Relaxed structures: F-43m YNiBi(100) on Pm-3m BaSnO3(100)

4 cells of YNiBi(100) on 5 of BaSnO3(100), with [01-1] along [012]; the film is strained by +1.4% and +1.4% in the plane and −0.5% along its normal. The learned potential PET-MAD placed the film on the substrate, for up to three pairs of terminations. DFT then relaxed up to 6 Å on each side of the interface, with the rest of the substrate held and the rest of the film rigid, and the same atoms of each slab alone.

The interface (25 Ba, 28 Bi, 28 Ni, 75 O, 25 Sn and 28 Y atoms), relaxed in r2SCAN+rVV10:
209
Lattice="4.1233 8.2465 0 -8.2465 4.1233 0 0 0 56" pbc="T T F"
O -2.065 2.06 6.879
O -6.188 6.183 6.879
O -2.065 6.183 6.879
O 2.059 6.183 6.879
O -2.065 10.307 6.879
Ba -8.245 4.122 7.003
Ba -4.122 4.122 7.003
Ba 0.001 4.122 7.003
Ba -4.122 8.245 7.003
Ba 0.001 8.245 7.003
Sn -2.063 2.059 8.918
O 0 2.06 8.939
O -6.184 4.122 8.94
O -2.061 4.122 8.94
Sn -6.186 6.183 8.918
O -4.123 6.183 8.939
Sn -2.063 6.183 8.918
O 0 6.183 8.939
Sn 2.061 6.183 8.918
O -6.184 8.245 8.94
O -2.061 8.245 8.94
O 2.062 8.245 8.94
O -4.123 10.307 8.939
Sn -2.063 10.306 8.918
O 0 10.307 8.939
O -2.063 2.062 10.989
Ba -4.126 4.12 11.018
Ba -0.003 4.12 11.018
O -6.186 6.185 10.989
O -2.063 6.185 10.989
O 2.061 6.185 10.989
Ba -4.126 8.244 11.018
Ba -0.002 8.244 11.018
Ba 4.121 8.244 11.018
O -2.063 10.309 10.989
O -4.123 2.062 13.052
Sn -2.062 2.062 13.052
O 0 2.062 13.052
O -6.185 4.123 13.052
O -2.062 4.123 13.052
O 2.062 4.123 13.052
Sn -6.185 6.185 13.052
O -4.123 6.185 13.052
Sn -2.062 6.185 13.052
O 0 6.185 13.052
Sn 2.062 6.185 13.052
O -2.062 8.247 13.052
O 2.062 8.246 13.052
O -4.123 10.308 13.052
Sn -2.062 10.308 13.052
Ba 0 0 15.114
O -2.062 2.062 15.114
Ba -4.123 4.123 15.114
Ba 0 4.123 15.114
O -6.185 6.185 15.114
O -2.062 6.185 15.114
O 2.062 6.185 15.114
Ba -4.123 8.246 15.114
Ba 0 8.246 15.114
O -2.062 10.308 15.114
O -4.123 2.062 17.175
Sn -2.062 2.062 17.175
O 0 2.062 17.175
O -6.185 4.123 17.175
O -2.062 4.123 17.175
O 2.062 4.123 17.175
Sn -6.185 6.185 17.175
O -4.123 6.185 17.175
Sn -2.062 6.185 17.175
O 0 6.185 17.175
Sn 2.062 6.185 17.175
O -2.062 8.247 17.175
O 2.062 8.246 17.175
O -4.123 10.308 17.175
Sn -2.062 10.308 17.175
Ba 0 0 19.237
O -2.062 2.062 19.237
Ba -4.123 4.123 19.237
Ba 0 4.123 19.237
O -6.185 6.185 19.237
O -2.062 6.185 19.237
O 2.062 6.185 19.237
Ba -4.123 8.246 19.237
Ba 0 8.246 19.237
O -2.062 10.308 19.237
Sn -2.061 2.064 21.31
O -6.184 4.125 21.289
O -2.049 4.11 21.302
O 2.029 4.125 21.327
Sn -6.174 6.189 21.295
O -4.117 6.21 21.251
Sn -2.061 6.182 21.312
O 0.001 6.187 21.343
Sn 2.063 6.192 21.312
O -2.027 8.248 21.328
O 2.051 8.263 21.302
O -4.128 10.286 21.251
Sn -2.071 10.308 21.295
O 0.007 2.048 21.352
O -4.128 2.08 21.351
Ba -8.231 4.124 23.281
Ba -4.136 4.13 23.28
Ba 0.017 4.136 23.34
Ba -4.122 8.249 23.295
Ba -0.013 8.241 23.339
O -2.061 2.065 23.442
O -2.149 6.113 23.401
O -6.016 6.171 23.36
O 2.153 6.263 23.4
O -2.227 10.332 23.359
O -6.182 4.128 25.111
O -0.07 1.985 25.198
O -4.05 2.149 25.204
O -6.145 8.11 25.191
O -2.099 8.393 25.186
O 0.004 6.192 25.29
Sn -6.343 6.108 25.416
Sn -1.9 10.395 25.413
Sn -2.059 2.069 25.528
Sn 1.989 5.957 25.569
Sn -1.98 6.425 25.568
O -1.844 3.727 26.625
O 1.855 8.66 26.628
O -4.845 6.027 26.746
Ni -3.38 4.815 26.822
Ni 3.391 7.57 26.827
O -3.389 10.481 26.75
Y -1.058 4.117 28.64
Y 1.079 8.295 28.647
Bi 0.119 1.093 28.812
Bi -4.218 3.071 28.819
Y -5.088 6.251 28.84
Y -3.131 10.287 28.845
Bi 1.994 5.145 28.877
Bi -1.971 7.266 28.874
Ni -2.047 2.086 30.319
Ni -6.172 4.15 30.437
Ni 0.013 6.209 30.446
Ni -4.11 8.272 30.511
Y -0.006 1.052 32.013
Y -4.089 3.125 32.015
Bi -1.008 4.152 31.982
Y 2.077 5.189 32.044
Y -2.049 7.234 32.043
Bi 1.036 8.27 31.984
Bi -5.149 6.209 32.058
Bi -3.07 10.337 32.059
Ni 1.045 3.119 33.624
Ni -3.078 5.181 33.624
Ni 3.107 7.242 33.624
Ni -1.017 9.304 33.624
Bi 0.014 1.057 35.223
Bi -4.109 3.119 35.223
Y -1.017 4.15 35.223
Bi 2.076 5.181 35.223
Y -5.14 6.211 35.223
Bi -2.048 7.242 35.223
Y 1.045 8.273 35.223
Y -3.078 10.335 35.223
Ni -2.047 2.088 36.823
Ni -6.171 4.15 36.823
Ni 0.014 6.211 36.823
Ni -4.109 8.273 36.823
Y 0.014 1.057 38.422
Y -4.109 3.119 38.422
Bi -1.017 4.15 38.422
Y 2.076 5.181 38.422
Bi -5.14 6.211 38.422
Y -2.048 7.242 38.422
Bi 1.045 8.273 38.422
Bi -3.078 10.335 38.422
Ni 1.045 3.119 40.021
Ni -3.078 5.181 40.021
Ni 3.107 7.242 40.021
Ni -1.017 9.304 40.021
Bi 0.014 1.057 41.62
Bi -4.109 3.119 41.62
Y -1.017 4.15 41.62
Bi 2.076 5.181 41.62
Y -5.14 6.211 41.62
Bi -2.048 7.242 41.62
Y 1.045 8.273 41.62
Y -3.078 10.335 41.62
Ni -2.047 2.088 43.22
Ni -6.171 4.15 43.22
Ni 0.014 6.211 43.22
Ni -4.109 8.273 43.22
Y 0.017 1.06 44.834
Y -4.107 3.124 44.832
Bi -1.013 4.154 44.795
Y 2.077 5.186 44.832
Bi -5.137 6.217 44.795
Y -2.045 7.245 44.834
Bi 1.048 8.279 44.795
Bi -3.074 10.339 44.795
Ni 1.047 3.125 46.408
Ni -3.075 5.187 46.408
Ni 3.11 7.249 46.408
Ni -1.014 9.31 46.408
Y -1.024 4.136 47.941
Y -5.124 6.242 47.938
Y 1.061 8.304 47.938
Y -3.086 10.321 47.941
Bi -0.022 1.088 48.091
Bi -4.067 3.109 48.091
Bi 2.118 5.17 48.091
Bi -2.083 7.273 48.091
Ni -6.173 4.158 49.115
Ni 0.012 6.22 49.115

The strained slab of F-43m YNiBi(100) alone (28 Bi, 28 Ni and 28 Y atoms), relaxed in r2SCAN+rVV10:
84
Lattice="4.1233 8.2465 0 -8.2465 4.1233 0 0 0 34.56" pbc="T T F"
Ni -3.068 5.197 6.635
Ni 3.117 7.258 6.635
Bi 0.052 1.131 7.599
Bi -4.129 3.079 7.599
Bi 2.056 5.14 7.599
Bi -2.01 7.316 7.599
Y -0.986 4.156 7.762
Y -5.154 6.24 7.762
Y 1.031 8.302 7.762
Y -3.048 10.341 7.762
Ni -2.037 2.103 9.32
Ni -6.161 4.166 9.32
Ni 0.024 6.227 9.32
Ni -4.099 8.288 9.32
Y 0.019 1.062 10.864
Y -4.094 3.146 10.864
Bi -1 4.162 10.903
Y 2.091 5.207 10.864
Bi -5.137 6.23 10.903
Y -2.043 7.247 10.864
Bi 1.048 8.292 10.903
Bi -3.061 10.347 10.903
Ni 1.056 3.134 12.48
Ni -3.067 5.196 12.48
Ni 3.118 7.257 12.48
Ni -1.005 9.319 12.48
Bi 0.025 1.072 14.079
Bi -4.098 3.134 14.079
Y -1.005 4.165 14.079
Bi 2.087 5.196 14.079
Y -5.129 6.226 14.079
Bi -2.036 7.257 14.079
Y 1.056 8.288 14.079
Y -3.067 10.35 14.079
Ni -2.036 2.103 15.679
Ni -6.16 4.165 15.679
Ni 0.025 6.226 15.679
Ni -4.098 8.288 15.679
Y 0.025 1.072 17.278
Y -4.098 3.134 17.278
Bi -1.005 4.165 17.278
Y 2.087 5.196 17.278
Bi -5.129 6.226 17.278
Y -2.036 7.257 17.278
Bi 1.056 8.288 17.278
Bi -3.067 10.35 17.278
Ni 1.056 3.134 18.877
Ni -3.067 5.196 18.877
Ni 3.118 7.257 18.877
Ni -1.005 9.319 18.877
Bi 0.025 1.072 20.477
Bi -4.098 3.134 20.477
Y -1.005 4.165 20.477
Bi 2.087 5.196 20.477
Y -5.129 6.226 20.477
Bi -2.036 7.257 20.477
Y 1.056 8.288 20.477
Y -3.067 10.35 20.477
Ni -2.036 2.103 22.076
Ni -6.16 4.165 22.076
Ni 0.025 6.226 22.076
Ni -4.098 8.288 22.076
Y 0.028 1.075 23.69
Y -4.096 3.139 23.688
Bi -1.001 4.169 23.651
Y 2.089 5.201 23.688
Bi -5.126 6.232 23.651
Y -2.034 7.26 23.69
Bi 1.059 8.294 23.651
Bi -3.063 10.354 23.651
Ni 1.059 3.14 25.264
Ni -3.064 5.202 25.264
Ni 3.121 7.264 25.264
Ni -1.003 9.325 25.264
Y -1.013 4.151 26.797
Y -5.113 6.257 26.794
Y 1.072 8.319 26.794
Y -3.074 10.336 26.797
Bi -0.01 1.103 26.947
Bi -4.056 3.124 26.947
Bi 2.129 5.185 26.947
Bi -2.072 7.288 26.947
Ni -6.162 4.173 27.971
Ni 0.023 6.235 27.971

The interface (25 Ba, 28 Bi, 28 Ni, 75 O, 25 Sn and 28 Y atoms), relaxed in r2SCAN+rVV10:
209
Lattice="4.1233 8.2465 0 -8.2465 4.1233 0 0 0 56" pbc="T T F"
Sn -2.063 2.06 6.846
O -0.001 2.059 6.828
O -6.182 4.122 6.828
O -2.059 4.122 6.828
Sn -6.187 6.184 6.846
O -4.124 6.182 6.828
Sn -2.063 6.184 6.846
O -0.001 6.182 6.828
Sn 2.06 6.184 6.846
O -6.182 8.245 6.828
O -2.059 8.245 6.828
O 2.064 8.245 6.828
O -4.124 10.306 6.828
Sn -2.063 10.307 6.846
O -0.001 10.306 6.828
Ba -4.125 4.12 8.819
Ba -0.002 4.12 8.819
Ba -4.125 8.243 8.819
Ba -0.002 8.243 8.819
Ba 4.122 8.243 8.819
O -2.062 2.061 8.872
O -6.185 6.184 8.872
O -2.062 6.184 8.872
O 2.062 6.184 8.872
O -2.062 10.307 8.872
O -4.123 2.061 10.928
Sn -2.061 2.06 10.934
O 0.001 2.061 10.928
O -6.183 4.122 10.929
O -2.059 4.122 10.929
Sn -6.184 6.183 10.934
O -4.123 6.184 10.928
Sn -2.061 6.183 10.934
O 0.001 6.184 10.928
Sn 2.062 6.183 10.934
O -6.183 8.245 10.929
O -2.059 8.245 10.929
O 2.064 8.245 10.929
O -4.122 10.308 10.928
Sn -2.061 10.306 10.934
Ba 0 0 12.989
O -2.062 2.062 12.989
Ba -4.123 4.123 12.989
Ba 0 4.123 12.989
O -6.185 6.185 12.989
O -2.062 6.185 12.989
O 2.062 6.185 12.989
Ba -4.123 8.246 12.989
Ba 0 8.246 12.989
O -2.062 10.308 12.989
O -4.123 2.062 15.051
Sn -2.062 2.062 15.051
O 0 2.062 15.051
O -6.185 4.123 15.051
O -2.062 4.123 15.051
O 2.062 4.123 15.051
Sn -6.185 6.185 15.051
O -4.123 6.185 15.051
Sn -2.062 6.185 15.051
O 0 6.185 15.051
Sn 2.062 6.185 15.051
O -2.062 8.247 15.051
O 2.062 8.246 15.051
O -4.123 10.308 15.051
Sn -2.062 10.308 15.051
Ba 0 0 17.112
O -2.062 2.062 17.112
Ba -4.123 4.123 17.112
Ba 0 4.123 17.112
O -6.185 6.185 17.112
O -2.062 6.185 17.112
O 2.062 6.185 17.112
Ba -4.123 8.246 17.112
Ba 0 8.246 17.112
O -2.062 10.308 17.112
O -4.123 2.062 19.174
Sn -2.062 2.062 19.174
O 0 2.062 19.174
O -6.185 4.123 19.174
O -2.062 4.123 19.174
O 2.062 4.123 19.174
Sn -6.185 6.185 19.174
O -4.123 6.185 19.174
Sn -2.062 6.185 19.174
O 0 6.185 19.174
Sn 2.062 6.185 19.174
O -2.062 8.247 19.174
O 2.062 8.246 19.174
O -4.123 10.308 19.174
Sn -2.062 10.308 19.174
O -2.098 2.038 21.234
Ba -4.145 4.144 21.207
Ba 0.025 4.139 21.212
O -6.23 6.189 21.248
O -2.042 6.173 21.239
Ba -0.019 8.239 21.206
Ba -4.126 8.258 21.224
Ba -4.109 12.355 21.205
O 2.076 6.235 21.254
O -2.025 10.311 21.257
Sn -2.072 2.078 23.247
O -4.109 6.188 23.217
O 0.02 6.205 23.249
O -6.186 4.112 23.253
O -2.07 4.09 23.346
Sn -6.18 6.172 23.317
Sn -2.045 6.196 23.29
Sn 2.058 6.198 23.334
O -6.181 8.249 23.296
O -2.051 8.293 23.296
O -4.149 10.327 23.317
Sn -2.085 10.333 23.344
O -0.047 2.075 23.367
O -4.096 2.077 23.513
O 2.027 8.309 23.473
Ba -4.137 8.115 25.246
Ba -0.02 0.08 25.318
Ba -4.051 4.192 25.338
Ba 0.039 4.156 25.303
O -6.108 6.118 25.325
O -2.039 6.231 25.284
O 1.992 6.181 25.4
Ba -0.111 8.239 25.35
O -2.152 10.337 25.43
O -1.876 2.345 26.13
Ni 2.284 5.858 27.252
Ni -2.513 10.572 27.26
Y -1.788 2.481 28.241
Bi 1.35 3.614 28.665
Bi -2.801 5.669 28.666
Bi 3.446 7.726 28.736
Y -5.862 4.671 28.795
Bi -0.622 9.725 28.785
Y 0.32 6.651 28.884
Y -3.819 8.746 28.885
Ni -0.71 4.604 30.322
Ni -2.74 10.832 30.316
Ni -4.864 6.677 30.405
Ni 1.368 8.702 30.434
Bi -1.735 2.549 31.853
Y 1.321 3.598 31.928
Y -2.768 5.624 31.922
Bi -5.871 4.621 31.96
Bi 0.312 6.674 31.989
Y 3.412 7.711 31.951
Bi -3.8 8.741 31.988
Y -0.691 9.775 31.964
Ni 0.319 1.523 33.542
Ni -3.805 3.585 33.542
Ni 2.38 5.647 33.542
Ni -1.743 7.708 33.542
Y -1.743 2.554 35.141
Bi 1.349 3.585 35.141
Y -5.866 4.616 35.141
Bi -2.774 5.647 35.141
Y 0.319 6.678 35.141
Bi 3.411 7.708 35.141
Y -3.805 8.739 35.141
Bi -0.712 9.77 35.141
Ni -0.712 4.616 36.741
Ni -4.835 6.678 36.741
Ni 1.349 8.739 36.741
Ni -2.774 10.801 36.741
Bi -1.743 2.554 38.34
Y 1.349 3.585 38.34
Bi -5.866 4.616 38.34
Y -2.774 5.647 38.34
Bi 0.319 6.678 38.34
Y 3.411 7.708 38.34
Bi -3.805 8.739 38.34
Y -0.712 9.77 38.34
Ni 0.319 1.523 39.939
Ni -3.805 3.585 39.939
Ni 2.38 5.647 39.939
Ni -1.743 7.708 39.939
Y -1.743 2.554 41.538
Bi 1.349 3.585 41.538
Y -5.866 4.616 41.538
Bi -2.774 5.647 41.538
Y 0.319 6.678 41.538
Bi 3.411 7.708 41.538
Y -3.805 8.739 41.538
Bi -0.712 9.77 41.538
Ni -0.712 4.616 43.138
Ni -4.835 6.678 43.138
Ni 1.349 8.739 43.138
Ni -2.774 10.801 43.138
Bi -1.739 2.559 44.713
Bi -5.864 4.622 44.713
Bi 0.321 6.683 44.713
Bi -3.801 8.744 44.713
Y 1.351 3.591 44.751
Y -2.771 5.649 44.752
Y 3.414 7.711 44.752
Y -0.711 9.776 44.751
Ni 0.321 1.53 46.326
Ni -3.801 3.592 46.326
Ni 2.384 5.653 46.326
Ni -1.741 7.715 46.326
Y -1.75 2.541 47.858
Y -5.85 4.647 47.856
Y 0.335 6.708 47.856
Y -3.812 8.726 47.858
Bi 1.392 3.575 48.009
Bi -2.809 5.678 48.009
Bi 3.375 7.739 48.009
Bi -0.67 9.76 48.009
Ni -0.714 4.624 49.033
Ni -2.776 10.809 49.033
